Relaxed structures from a DFT study of gaseous HfPhCl3; name: trichloro(phenyl)hafnium

They can include metastable forms and fragments. An ion may have rearranged or come apart. Learned potentials proposed many of the starting structures.

The neutral form of HfPhCl3 (6 C, 3 Cl, 5 H and 1 Hf atoms, singlet), relaxed in ωB97X-D3(BJ):
15
pbc="F F F"
Hf -2.584 0.557 -0.361
C 0.153 0.504 1.055
C 1.5 0.228 1.296
C 2.243 -0.475 0.345
C 1.641 -0.902 -0.841
C 0.293 -0.626 -1.077
C -0.478 0.082 -0.134
H -0.411 1.06 1.815
H 1.972 0.562 2.225
H 3.3 -0.691 0.529
H 2.226 -1.453 -1.584
H -0.161 -0.967 -2.014
Cl -3.204 -0.157 -2.489
Cl -2.776 2.861 -0.088
Cl -3.715 -0.584 1.323

The cation of HfPhCl3 (6 C, 3 Cl, 5 H and 1 Hf atoms, charge +1, doublet), relaxed in ωB97X-D3(BJ):
15
pbc="F F F"
Hf -2.319 0.351 -0.259
C 0.424 1.243 0.618
C 1.284 0.352 1.268
C 1.702 -0.818 0.617
C 1.276 -1.135 -0.681
C 0.417 -0.268 -1.365
C -0.062 0.822 -0.627
H 0.113 2.185 1.084
H 1.647 0.589 2.272
H 2.407 -1.485 1.123
H 1.633 -2.041 -1.177
H 0.101 -0.466 -2.395
Cl -3.174 -0.128 -2.327
Cl -3.168 2.249 0.693
Cl -2.279 -1.449 1.156

The anion of HfPhCl3 (6 C, 3 Cl, 5 H and 1 Hf atoms, charge -1, doublet), relaxed in ωB97X-D3(BJ):
15
pbc="F F F"
Hf -2.682 0.6 -0.294
C 0.183 0.205 1.193
C 1.546 -0.074 1.344
C 2.298 -0.523 0.254
C 1.664 -0.691 -0.981
C 0.301 -0.407 -1.117
C -0.493 0.057 -0.042
H -0.374 0.551 2.07
H 2.023 0.057 2.322
H 3.365 -0.743 0.367
H 2.235 -1.048 -1.845
H -0.162 -0.556 -2.099
Cl -3.007 -0.663 -2.335
Cl -3.679 2.72 -0.905
Cl -3.217 0.512 2.067

The neutral form of HfPhCl2 (6 C, 2 Cl, 5 H and 1 Hf atoms, doublet), relaxed in ωB97X-D3(BJ):
14
pbc="F F F"
Hf -0.847 0.631 2.673
C 0.185 -1.169 0.282
C 0.592 -1.47 -1.019
C 0.629 -0.462 -1.986
C 0.258 0.843 -1.654
C -0.149 1.138 -0.351
C -0.195 0.14 0.646
H 0.165 -1.976 1.025
H 0.882 -2.492 -1.282
H 0.948 -0.696 -3.006
H 0.286 1.631 -2.413
H -0.436 2.169 -0.113
Cl -0.775 -1.136 4.213
Cl -1.544 2.849 2.985

The cation of HfPhCl2 (6 C, 2 Cl, 5 H and 1 Hf atoms, charge +1, singlet), relaxed in ωB97X-D3(BJ):
14
pbc="F F F"
Hf -0.905 1.164 2.196
C 0.662 -1.212 0.354
C 0.928 -1.378 -1.001
C 0.484 -0.435 -1.945
C -0.235 0.689 -1.552
C -0.495 0.843 -0.184
C -0.059 -0.088 0.782
H 1.013 -1.948 1.081
H 1.492 -2.252 -1.34
H 0.706 -0.586 -3.005
H -0.583 1.422 -2.283
H -1.091 1.767 0.07
Cl -2.633 0.093 3.222
Cl 0.716 1.922 3.605

The anion of HfPhCl2 (6 C, 2 Cl, 5 H and 1 Hf atoms, charge -1, singlet), relaxed in ωB97X-D3(BJ):
14
pbc="F F F"
Hf -0.882 0.642 2.757
C -0.186 -1.171 0.184
C 0.232 -1.482 -1.115
C 0.634 -0.461 -1.982
C 0.617 0.865 -1.537
C 0.203 1.159 -0.233
C -0.213 0.155 0.665
H -0.498 -1.99 0.844
H 0.244 -2.524 -1.455
H 0.959 -0.697 -3.001
H 0.927 1.672 -2.211
H 0.201 2.207 0.092
Cl -1.605 2.926 2.855
Cl -0.631 -1.302 4.139
